Relaxed structures: W3Tc on amorphous ZrO2

The learned potential PET-MAD made the oxide and the electrode by melting and quenching. DFT then relaxed the atoms toward forces of 0.1 eV/Å.

A periodic stack of oxide and electrode (O84Tc20W59Zr42), relaxed in r2SCAN:
205
Lattice="10.5 0 0 0 10.5 0 0 0 26.0693" pbc="T T T"
Zr 2.141 8.295 0.082
Zr 2.129 2.791 0.233
O 3.834 9.301 0.313
Zr 9.783 0.536 0.364
O 0.696 9.583 0.485
Zr 7.496 3.188 0.689
O 3.353 4.311 0.734
Zr 9.896 5.898 0.715
O 6.052 10.037 1.033
O 3.448 1.469 1.2
O 3.674 6.823 1.225
O 1.085 6.85 1.197
O 0.84 4.234 1.344
O 6.347 7.362 1.258
O 0.827 1.658 1.51
O 5.926 4.69 1.735
O 8.629 9.737 1.688
O 8.699 4.547 1.796
O 8.679 1.797 1.928
O 6.169 2.166 1.927
Zr 4.77 8.512 2.042
Zr 2.371 5.474 2.195
O 9.08 7.024 2.193
Zr 7.12 0.453 2.617
Zr 7.266 6.102 2.746
O 2.905 9.238 2.736
Zr 2.371 0.753 2.758
Zr 10.228 3.068 2.903
Zr 9.367 8.702 3.346
Zr 5.463 3.398 3.413
O 3.509 4.334 3.551
O 5.378 6.993 3.647
O 5.553 9.715 3.608
O 0.512 10.038 3.706
O 3.985 1.751 3.864
O 1.451 2.28 3.881
O 0.354 4.731 3.905
O 2.54 6.706 3.862
O 7.037 4.564 4.114
O 7.874 7.468 4.225
O 8.101 10.05 4.225
O 6.444 1.688 4.435
O 9.48 1.997 4.582
O 0.159 7.643 4.624
Zr 2.007 8.572 4.575
O 2.496 0.118 4.996
Zr 6.335 8.298 5.105
Zr 4.558 0.266 5.329
Zr 3.013 3.095 5.312
Zr 3.991 6.163 5.273
Zr 0.494 0.908 5.404
O 4.044 8.496 5.418
O 4.936 4.207 5.519
Zr 0.432 5.873 5.577
Zr 7.874 1.141 5.809
O 8.877 5.682 6.045
O 2.292 4.857 6.144
O 5.928 6.634 6.232
O 6.42 10.09 6.182
Zr 6.93 4.642 6.334
O 4.332 1.905 6.506
O 1.505 2.263 6.462
O 9.514 10.486 6.472
O 8.039 2.979 6.66
Tc 2.695 7.681 7.277
Tc 2.734 1.379 7.888
W 9 6.37 7.876
W 2.382 4.661 8.272
W 5.863 7.049 8.285
W 6.379 10.003 8.258
W 5.321 1.855 8.485
W 3.909 9.473 8.473
W 9.245 10.319 8.45
W 7.927 2.479 8.69
W 0.7 7.531 8.893
W 4.987 4.447 8.977
W 0.329 2.428 9.109
Tc 0.024 4.951 9.118
W 1.229 10.36 9.138
Tc 7.44 5.082 9.294
W 3.511 6.739 9.418
W 8.017 8.173 9.478
W 3.006 2.602 9.953
W 7.161 0.679 10.529
W 4.336 0.547 10.674
W 5.43 8.715 10.795
W 2.613 8.87 10.794
Tc 9.684 1.105 10.918
W 10.382 8.902 11.044
Tc 3.495 4.729 11.14
W 9.15 6.151 11.071
Tc 8.596 3.462 11.201
W 6.333 6.223 11.229
W 5.876 3.044 11.373
W 0.866 3.671 11.374
Tc 1.225 6.429 11.361
W 1.681 0.704 11.787
Tc 7.876 8.914 11.904
W 3.786 7.024 12.219
Tc 5.98 0.242 12.937
W 3.344 2.434 13.004
W 8.028 1.627 13.126
Tc 10.051 10.244 13.204
W 7.557 4.798 13.312
W 4.887 4.952 13.347
W 9.618 7.519 13.356
W 3.837 9.641 13.398
W 0.015 2.47 13.505
W 2.154 4.946 13.528
W 6.268 7.548 13.528
W 1.593 8.353 13.458
W 10.091 5.011 13.781
W 5.823 2.779 14.26
W 1.686 0.518 14.533
Tc 7.963 9.478 14.46
W 3.76 6.953 14.836
Tc 8.211 3.381 15.526
Tc 6.684 0.785 15.61
Tc 3.768 1.463 15.644
W 8.376 6.818 15.58
W 9.614 0.989 15.728
W 1.279 3.034 15.739
W 6.118 5.482 15.801
W 1.25 6.413 15.795
W 10.469 8.989 15.769
W 3.652 4.208 15.86
W 5.694 8.475 15.91
W 2.884 9.133 16.126
W 9.887 4.821 16.852
W 5.628 2.777 16.971
W 7.929 9.373 17.065
W 1.66 0.614 17.436
Tc 5.021 10.432 17.397
W 3.687 6.66 17.494
Tc 6.679 7.145 17.849
W 7.74 1.535 17.885
W 1.898 4.782 17.862
W 9.674 7.127 17.935
Tc 10.257 2.456 17.979
Tc 1.457 8.13 18.021
Tc 7.712 4.25 18.145
W 5.285 4.939 18.434
W 9.96 9.978 18.372
O 2.458 0.711 19.328
O 3.147 7.646 19.274
Zr 7.069 9.561 19.711
O 5.005 10.291 19.657
O 7.137 1.223 19.765
O 9.218 6.773 19.823
O 1.909 4.479 19.918
O 10.372 2.793 20.121
O 6.552 7.657 20.057
Zr 1.904 2.383 20.235
O 8.331 4.371 20.244
Zr 3.196 9.43 20.248
O 9.148 9.692 20.262
Zr 10.361 5.035 20.391
O 5.169 5.237 20.391
Zr 3.29 5.995 20.646
Zr 8.416 2.38 20.793
Zr 7.169 5.976 20.871
O 3.757 2.565 21.124
Zr 10.287 8.159 21.097
O 1.406 9.464 21.279
Zr 5.311 1.166 21.377
O 1.152 6.571 21.447
O 6.638 2.795 21.724
O 3.87 7.671 21.776
O 6.792 10.266 21.843
O 9.019 6.565 22.124
O 3.767 10.322 22.094
O 1.545 1.887 22.312
O 0.172 4.254 22.28
O 2.957 4.874 22.42
O 9.128 1.429 22.5
O 6.577 5.52 22.762
O 10.096 9.211 22.931
Zr 1.361 10.474 23.077
Zr 3.257 2.968 23.18
Zr 8.272 10.028 23.2
O 5.013 1.876 23.332
Zr 1.349 5.638 23.409
O 8.402 3.881 23.508
Zr 4.159 8.401 23.613
Zr 6.373 3.527 23.662
O 7.555 8.173 23.685
Zr 10.095 2.827 23.776
Zr 8.231 6.111 23.927
O 2.449 9.332 24.244
O 1.569 3.694 24.449
O 4.558 4.24 24.422
O 5.519 9.806 24.417
O 2.518 6.914 24.534
O 0.289 0.948 24.581
O 10.211 5.619 24.713
O 3.048 1.626 24.823
O 5.33 7.221 24.895
O 8.23 10.268 25.192
O 6.393 2.136 25.376
O 6.943 4.804 25.414
Zr 4.817 0.781 25.575
O 9.263 2.626 25.698
Zr 6.989 8.558 25.688
O 8.455 7.075 25.764
Zr 4.978 5.518 26.016

A periodic stack of oxide and electrode (O84Tc20W59Zr42), relaxed in r2SCAN:
205
Lattice="10.5 0 0 0 10.5 0 0 0 26.8879" pbc="T T T"
O 10.439 8.406 0.04
Zr 0.72 10.271 -0.001
Zr 4.176 0.054 0.322
Zr 7.723 1.855 0.254
O 10.446 5.276 0.604
Zr 3.577 3.428 0.653
O 6.682 0.072 0.782
O 7.301 3.826 0.866
O 5.807 6.625 0.97
O 4.741 8.809 1.118
O 1.725 2.611 1.214
Zr 9.648 6.917 1.227
O 9.624 2.727 1.388
O 2.324 10.222 1.366
O 7.995 8.411 1.54
O 4.53 1.696 1.719
O 2.177 7.46 1.666
O 3.943 4.919 2.035
Zr 4.038 7.185 2.088
O 10.445 10.448 2.057
Zr 8.342 10.123 2.386
O 7.657 1.618 2.47
O 8.491 5.737 2.584
Zr 0.804 1.895 2.828
Zr 8.212 3.675 2.777
Zr 1.479 8.91 2.958
O 10.218 7.66 3.139
Zr 5.64 1.257 3.465
O 6.138 3.301 3.627
O 3.554 8.51 3.599
O 6.626 9.979 3.641
O 2.419 2.923 3.865
O 9.988 3.1 3.851
O 1.47 0.311 4.028
Zr 3.916 4.485 4.039
O 2.637 5.903 4.397
Zr 8.92 6.546 4.397
O 9.13 9.976 4.408
O 4.104 0.649 4.727
O 8.192 4.558 4.812
O 5.391 5.71 4.82
O 1.418 8.451 5.175
O 6.694 1.382 5.47
O 7.609 7.622 5.491
Zr 3.464 9.265 5.499
O 10.358 5.766 5.565
Zr 7.384 9.893 5.598
Zr 2.715 2.019 5.688
O 4.407 3.261 5.659
Zr 6.511 3.529 5.722
Zr 0.224 10.29 5.779
O 0.489 1.843 5.895
Zr 10 3.628 5.894
O 5.5 9.024 6.094
Zr 1.776 6.278 6.155
Zr 5.801 6.843 6.45
O 2.212 0.119 6.451
O 1.798 4.087 6.461
O 3.671 7.209 6.567
O 8.337 2.912 6.764
O 8.992 10.352 6.968
O 6.525 5.059 7.1
Tc 7.052 1.412 7.818
W 5.303 9.849 7.988
W 2.029 10.074 8.332
W 1.992 3.684 8.462
Tc 4.352 1.608 8.588
Tc 7.629 4.119 8.556
W 3.228 7.864 8.559
W 0.502 7.629 8.791
W 9.687 9.911 8.798
Tc 8.391 7.561 8.919
W 10.146 4.177 9.443
Tc 8.939 1.873 9.737
W 5.932 7.921 9.697
W 1.095 1.574 9.78
W 4.974 5.389 9.881
W 2.225 5.741 9.981
W 6.819 0.032 10.13
W 6.312 2.657 10.064
W 3.802 10.348 10.276
Tc 7.562 5.634 10.417
W 3.616 3.104 10.627
W 1.214 8.924 10.813
W 10.091 6.29 11.072
Tc 3.802 7.759 11.203
Tc 8.441 8.648 11.17
W 9.774 0.318 11.65
W 1.223 3.857 11.598
W 8.97 3.652 11.741
Tc 1.923 1.201 12.193
W 4.707 1.259 12.349
W 6.11 3.971 12.294
W 6.092 6.82 12.29
Tc 5.706 9.32 12.288
W 7.465 1.238 12.428
Tc 3.953 5.396 12.382
W 1.894 6.666 12.665
W 10.247 8.062 12.916
W 2.973 9.497 13.146
W 8.31 6.157 13.307
W 3.126 3.415 13.568
Tc 8.097 9.453 13.794
W 0.183 2.294 13.852
Tc 8.064 3.607 14.047
W 0.145 5.066 14.036
W 4.238 7.554 14.33
W 0.449 10.1 14.395
W 5.633 2.283 14.491
W 5.655 5.079 14.609
W 5.552 10.19 14.738
W 2.881 1.238 14.828
Tc 1.396 7.635 15.067
W 8.095 1.045 15.236
W 6.697 7.702 15.15
W 2.877 5.551 15.265
W 9.335 8.031 15.699
W 1.542 3.33 16.042
W 8.232 5.67 16.03
W 2.927 9.56 15.98
W 9.491 3.345 16.208
Tc 6.919 3.341 16.425
W 4.171 3.381 16.42
W 0.076 0.894 16.492
Tc 7.771 9.841 16.882
W 5.201 0.865 17.05
W 0.403 5.681 17.059
W 5.38 5.779 17.204
W 5.249 8.673 17.152
Tc 2.986 7.227 17.375
Tc 0.697 8.739 17.382
Tc 2.625 1.534 17.658
W 2.574 4.834 18.14
Tc 7.271 7.322 18.065
W 8.185 1.741 18.219
W 8.106 4.671 18.46
W 0.063 2.809 18.576
W 5.594 3.509 18.575
W 9.692 7.254 18.667
W 3.178 9.51 18.691
W 0.772 0.145 18.904
Zr 6.682 9.819 19.777
O 7.821 0.96 20.009
O 2.352 5.035 20.098
O 7.827 8.187 20.059
O 5.001 3.772 20.373
Zr 0.19 4.969 20.391
O 10.41 7.092 20.529
O 3.421 9.053 20.564
O 0.25 2.946 20.659
O 10.415 10.46 20.72
Zr 2.553 7.096 20.91
Zr 9.264 1.706 21.301
Zr 6.834 4.225 21.255
O 3.105 2.075 21.466
O 5.786 10.477 21.466
O 4.102 6.312 21.717
Zr 3.867 0.27 21.756
Zr 3.42 4.001 21.82
O 9.086 5.086 21.761
Zr 8.461 7.136 21.833
O 6.704 6.035 21.953
O 8.002 2.963 22.386
O 1.746 5.256 22.411
O 1.757 8.214 22.425
Zr 0.409 9.807 22.54
O 5.291 3.946 22.808
O 6.888 8.326 22.825
O 9.56 8.427 22.899
O 8.082 0.382 22.997
O 10.437 1.369 23.062
O 4.439 8.869 23.229
O 2.307 10.482 23.184
Zr 5.405 7.001 23.294
O 4.681 1.129 23.588
Zr 8.853 4.348 23.836
Zr 6.306 10.084 23.782
O 3.035 3.433 23.89
O 8.732 6.336 23.901
Zr 2.671 8.499 24.301
O 3.557 6.672 24.405
Zr 2.517 1.543 24.495
Zr 1.945 5.358 24.478
Zr 5.418 2.925 24.562
Zr 9.115 0.85 24.656
O 7.052 4.306 24.74
O 0.158 4.421 24.709
O 0.073 9.799 24.723
O 1.053 7.194 24.803
Zr 9.486 7.897 24.993
O 6.853 1.51 25.196
O 6.054 6.986 25.233
O 7.9 9.285 25.194
O 9.046 2.768 25.535
O 5.292 9.682 25.629
O 0.95 1.603 25.727
O 2.608 9.989 25.751
O 3.891 1.862 26.009
O 4.978 4.154 26.197
O 2.242 4.324 26.295
Zr 6.619 5.407 26.508
O 8.308 6.785 26.498
Zr 0.277 3.501 26.695
O 9.191 0.495 26.807
Zr 6.57 8.496 26.812

A periodic stack of oxide and electrode (O84Tc20W59Zr42), relaxed in r2SCAN:
205
Lattice="10.5 0 0 0 10.5 0 0 0 26.5503" pbc="T T T"
O 1.004 1.141 0.183
Zr 2.467 2.579 0.467
O 4.432 7.001 0.5
O 8.698 0.85 0.693
O 6.33 1.989 0.793
O 6.625 4.745 0.799
O 8.163 6.907 1.019
O 2.283 7.843 0.994
O 6.716 9.162 1.015
O 9.571 9.197 1.544
Zr 5.241 3.646 1.637
O 2.988 4.494 1.633
O 0.637 5.896 1.552
Zr 5.707 0.266 1.844
Zr 10.339 0.733 1.932
O 8.825 3.171 1.861
Zr 9.201 5.288 1.889
O 4.043 1.744 1.98
Zr 0.669 7.933 2.348
O 1.46 2.257 2.38
O 4.106 9.545 2.552
O 1.322 9.989 2.626
O 5.972 7.026 2.678
Zr 3.986 7.572 2.729
Zr 7.722 8.207 2.732
O 9.494 7.181 3.215
O 6.919 10.102 3.342
Zr 1.767 4.137 3.359
Zr 2.778 0.827 3.486
O 10.326 4.242 3.568
O 5.095 4.342 3.566
O 7.79 4.947 3.642
O 9.701 1.24 3.724
O 2.082 7.386 3.706
O 6.653 2.186 3.995
Zr 8.592 3.022 3.953
O 2.979 2.772 4.375
O 4.484 0.752 4.732
Zr 6.257 5.963 4.669
O 4.317 6.986 4.72
O 7.29 7.792 4.699
Zr 4.956 2.929 5.113
O 1.804 0.3 5.219
O 1.957 4.97 5.216
Zr 6.794 0.227 5.33
O 8.705 9.906 5.625
O 9.096 2.378 5.86
Zr 2.455 6.878 5.864
Zr 10.367 0.601 6.026
O 5.29 4.7 6.124
O 0.281 7.117 6.131
Zr 8.803 7.77 6.201
O 5.494 9.609 6.351
O 6.341 1.902 6.506
O 7.53 6.026 6.472
Zr 3.534 10.394 6.527
W 1.308 4.132 6.904
O 2.563 8.623 7.022
O 3.619 1.654 7.431
W 9.505 3.107 7.618
W 5.047 5.684 7.921
W -0.001 6.161 7.951
W 8.048 5.409 8.314
W 0.855 9.293 8.303
Tc 5.901 9.268 8.337
W 1.785 2.057 8.412
W 6.817 2.113 8.451
W 2.715 5.103 8.768
W 3.62 8.161 8.964
W 8.94 8.394 9.016
W 9.877 1.008 9.218
W 4.513 1.072 9.304
Tc 5.476 4.025 9.616
W 0.255 4.128 9.737
W 6.429 7.216 9.801
W 1.261 7.23 9.957
W 7.381 10.44 10.079
Tc 2.157 10.427 10.216
W 3.129 3.042 10.531
W 8.333 3.074 10.455
W 9.3 6.223 10.777
W 4.078 6.266 10.894
W 4.963 9.42 11.062
W 10.246 9.384 11.092
W 0.681 2.001 11.367
Tc 5.95 1.961 11.409
W 6.907 5.138 11.623
Tc 1.671 5.121 11.675
Tc 2.671 8.271 11.917
W 7.844 8.319 11.928
W 8.798 0.959 12.215
W 3.529 0.951 12.31
W 4.529 4.11 12.576
W 9.713 4.118 12.595
W 0.242 7.301 12.822
Tc 5.494 7.382 12.767
Tc 1.138 10.413 13.128
W 6.402 10.439 13.129
W 2.11 3.068 13.434
W 7.351 3.059 13.474
W 8.277 6.219 13.747
Tc 3.07 6.164 13.848
W 3.99 9.373 14.034
W 9.238 9.355 13.997
W 4.928 1.977 14.331
W 10.206 1.963 14.327
Tc 5.957 5.115 14.564
W 0.674 5.167 14.581
W 1.632 8.37 14.836
W 6.846 8.383 14.882
W 7.791 0.954 15.216
Tc 2.592 1.095 15.286
W 3.557 4.147 15.475
W 8.764 4.055 15.557
W 4.515 7.261 15.711
W 9.763 7.305 15.755
W 0.18 10.372 16.154
W 5.407 10.459 16.164
W 1.125 3.042 16.31
Tc 6.245 2.871 16.426
W 2.09 6.214 16.661
Tc 7.379 6.427 16.677
Tc 2.988 9.233 16.925
Tc 8.267 9.302 16.874
W 9.144 1.894 17.293
Tc 3.893 2.11 17.288
Tc 4.897 5.187 17.394
W 10.172 5.35 17.557
Tc 5.622 8.388 17.677
W 0.52 8.279 17.843
Tc 7.826 4.422 17.965
W 1.395 0.751 18.29
W 2.57 4.233 18.357
W 8.527 7.576 18.565
W 3.48 7.371 18.668
Tc 3.905 0.199 18.849
W 0.211 3.243 18.907
Zr 6.391 1.831 19.045
O 8.29 0.982 19.278
O 7.162 3.683 19.739
O 1.72 7.605 19.89
O 0.621 0.053 20.146
O 2.83 4.864 20.219
Zr 5.253 4.946 20.198
O 5.564 0.306 20.377
O 4.967 2.938 20.372
O 7.85 8.369 20.355
Zr 5.656 8.704 20.444
O 4.501 6.919 20.553
Zr 9.096 10.178 20.676
O 3.018 0.665 20.825
O 0.276 3.604 20.896
Zr 1.176 5.731 20.998
Zr 8.645 3.909 21.14
O 9.579 5.881 21.07
Zr 2.211 9.232 21.146
Zr 1.181 1.753 21.545
O 7.123 5.369 21.631
O 9.5 1.473 21.828
Zr 4.573 1.667 21.826
O 9.962 8.559 22.005
O 4.111 8.97 21.962
O 2.876 2.789 22.059
Zr 8.363 7.138 22.077
O 6.966 2.588 22.164
O 4.641 5.155 22.406
O 2.052 7.476 22.501
O 6.322 7.739 22.47
O 7.694 10.162 22.46
O 1.304 10.418 22.791
Zr 4.099 7.029 22.912
O 1.265 5.019 22.968
O 8.774 4.076 23.267
Zr 8.137 1.5 23.422
Zr 6.37 4.332 23.37
O 5.104 0.537 23.562
O 0.957 2.53 23.573
O 4.737 3.026 23.686
O 9.428 6.731 23.775
Zr 6.248 9.338 23.792
Zr 2.755 3.76 23.856
Zr 0.498 8.192 23.869
Zr 10.23 4.917 24.467
O 4.608 8.234 24.579
Zr 0.92 0.834 24.689
O 3.318 5.742 24.673
O 6.395 5.712 24.745
O 6.948 2.832 24.843
O 9.928 9.643 24.881
O 9.457 1.877 24.96
O 7.181 0.291 25.051
O 2.884 1.755 25.096
O 1.987 9.315 25.061
O 7.302 8.194 25.185
Zr 5.186 1.71 25.29
O 0.856 6.667 25.309
O 1.562 4.055 25.778
Zr 3.528 8.898 26.152
O 4.307 3.335 26.349
O 9.271 4.54 26.257
Zr 8.413 9.535 26.28
O 4.614 0.027 26.481
Zr 8.249 2.722 26.473
Zr 2.354 5.899 26.47
Zr 6.438 6.652 26.466

A periodic stack of oxide and electrode (O84Tc20W59Zr42), relaxed in r2SCAN:
205
Lattice="10.5 0 0 0 10.5 0 0 0 26.6649" pbc="T T T"
Zr 10.161 3.862 0.326
Zr 3.788 7.211 0.327
O 8.758 2.159 0.508
O 1.434 2.638 0.525
Zr 7.116 5.622 0.521
Zr 8.984 9.011 0.466
O 2.829 0.351 0.578
O 5.028 8.861 0.619
Zr 6.684 2.247 0.989
O 0.896 5.232 1.039
O 2.074 8.15 0.964
O 0.175 10.37 1.106
O 5.273 6.186 1.267
O 7.477 7.699 1.35
O 5.572 0.666 1.679
O 3.49 3.721 1.658
O 10.005 7.777 1.74
O 6.292 4.119 1.805
O 8.081 10.109 1.872
O 8.549 5.268 1.99
Zr 2.087 9.849 2.215
O 10.229 3.085 2.325
Zr 1.244 6.644 2.327
Zr 6.127 9.319 2.327
Zr 9.506 1.188 2.491
O 3.412 6.892 2.581
O 7.64 2.104 2.85
Zr 1.883 2.944 2.771
Zr 4.47 5.034 2.823
O 1.113 0.903 3.195
Zr 8.536 7.117 3.18
O 4.031 9.6 3.341
Zr 7.633 4.031 3.499
O 2.23 4.889 3.511
O 6.525 7.998 3.816
O 1.6 8.502 3.782
O 0 6.356 3.917
O 3.419 2.091 3.974
O 5.693 3.947 4.133
O 9.289 0.987 4.518
Zr 3.621 7.78 4.55
O 0.756 3.103 4.592
O 7.902 5.758 4.566
O 6.468 0.042 4.736
O 4.494 5.976 4.807
O 8.891 8.335 4.796
Zr 4.348 0.672 5.027
Zr 1.087 4.907 5.321
Zr 0.676 1.258 5.435
O 8.142 3.374 5.39
Zr 0.285 7.962 5.542
O 2.135 6.907 5.693
O 2.477 0.228 5.795
Zr 7.664 1.437 5.814
Zr 7.041 8.684 5.771
O 4.791 8.859 5.934
Zr 4.774 4.113 5.974
O 5.501 2.128 6.082
O 0.165 9.815 6.123
O 2.766 4.102 6.195
O 10.156 6.023 6.345
Zr 8.29 5.087 6.646
O 8.184 10.154 6.86
O 7.523 7.052 7.07
O 6.278 4.526 7.316
Tc 2.937 5.96 7.43
W 2.439 0.687 7.788
W 4.965 9.435 7.917
W 10.013 10.487 7.926
W 2.123 3.288 7.998
W 4.814 1.602 8.111
Tc 10.14 2.464 8.172
W 0.321 5.781 8.323
W 7.362 0.093 8.743
W 7.1 2.944 8.667
Tc 6.775 5.961 8.88
Tc 8.816 7.455 8.892
W 4.724 4.324 9.036
Tc 4.211 7.308 8.992
W 1.315 8.422 9.131
W 8.962 4.682 9.693
W 2.399 5.331 9.813
W 1.009 1.08 10.004
W 3.565 10.001 9.963
W 6.383 8.649 10.145
Tc 3.373 2.468 10.313
W 9.534 9.322 10.288
Tc 8.616 1.786 10.461
Tc 5.78 1.112 10.737
W 0.667 3.677 10.755
W 6.717 3.821 11.034
W 0.225 6.765 11.133
W 5.457 6.379 11.233
W 2.981 7.437 11.26
W 8.13 6.66 11.364
W 1.319 9.633 11.688
Tc 3.784 4.582 11.803
W 7.557 10.132 11.981
Tc 9.989 0.985 12.362
W 4.736 8.981 12.424
W 3.246 0.582 12.531
W 9.304 4.077 12.524
W 4.825 2.533 12.758
Tc 1.654 5.43 12.863
Tc 9.667 8.761 12.993
W 7.534 2.159 13.249
W 1.675 2.647 13.15
W 6.496 5.022 13.337
Tc 6.959 7.784 13.361
W 1.619 7.928 13.526
W 9.482 6.351 13.897
W 4.174 6.714 13.918
W 5.813 0.325 14.092
W 0.968 0.094 14.451
Tc 3.563 4.321 14.461
W 9.771 2.123 14.718
W 8.413 10.1 14.744
W 0.521 4.447 15.007
W 3.35 1.577 15.127
Tc 5.723 2.998 15.209
W 3.356 9.289 15.163
W 8.185 4.245 15.309
W 5.762 8.479 15.542
Tc 2.024 6.432 15.565
Tc 0.243 8.486 15.716
Tc 6.002 5.71 15.831
W 8.027 7.366 16.103
W 7.638 1.606 16.337
W 1.329 2.406 16.452
W 10.146 6.181 16.843
W 5.066 0.819 16.871
W 9.997 0.507 16.978
W 3.86 3.851 17.047
W 3.99 6.586 17.071
Tc 1.94 10.23 17.158
W 9.496 3.415 17.384
W 7.387 9.632 17.413
Tc 6.388 3.652 17.572
W 1.582 4.755 17.839
W 4.644 9.048 17.861
W 1.902 7.736 18.014
W 7.967 5.388 18.101
W 9.777 8.694 18.12
W 3.116 1.728 18.24
O 1.39 4.624 19.864
O 4.65 9.242 19.885
O 2.069 7.583 19.993
O 10.172 8.916 19.997
O 8.205 5.428 20.06
O 3.145 2.098 20.25
Zr 3.29 4.092 20.264
O 6.182 7.351 20.479
Zr 10.062 0.574 20.599
Zr 9.945 4.43 20.553
O 8.085 0.167 20.745
O 9.007 2.514 20.669
O 4.466 5.591 20.738
Zr 3.8 0.339 20.816
Zr 3.961 7.505 20.859
Zr 6.606 9.282 20.9
O 6.196 3.59 21.303
Zr 6.561 5.566 21.331
O 5.674 0.683 21.466
O 10.287 6.228 21.571
Zr 0.695 7.989 21.583
O 0.863 1.686 21.743
Zr 7.328 1.953 21.75
O 2.49 9.658 21.763
O 10.334 9.755 22.234
O 2.687 4.092 22.322
O 4.888 8.682 22.363
O 10.047 3.94 22.611
O 2.566 7.23 22.592
O 7.448 8.541 22.705
O 7.806 5.507 23.054
O 5.336 6.136 23.097
Zr 1.233 2.962 23.223
O 8.306 0.69 23.3
O 7.252 2.846 23.639
O 10.302 7.64 23.708
Zr 3.176 9.075 23.651
Zr 9.814 5.663 23.776
Zr 9.069 9.319 23.764
Zr 3.161 5.63 23.922
Zr 6.078 7.958 24.168
Zr 6.316 4.543 24.274
O 1.255 4.966 24.313
O 4.373 4.06 24.471
O 4.91 9.776 24.63
O 2.365 2.123 24.809
O 1.851 9.945 24.789
O 3.861 7.506 24.857
Zr 8.309 1.762 25.021
O 10.304 2.496 25.095
O 7.841 8.519 25.326
O 6.324 6.323 25.444
O 9.629 10.399 25.485
O 9.193 5.255 25.74
Zr 1.044 0.837 25.97
O 6.811 0.844 26.013
O 7.029 3.79 26.069
O 3.148 5.482 26.116
Zr 3.217 3.425 26.255
Zr 4.762 0.264 26.4
O 4.794 2.296 26.512
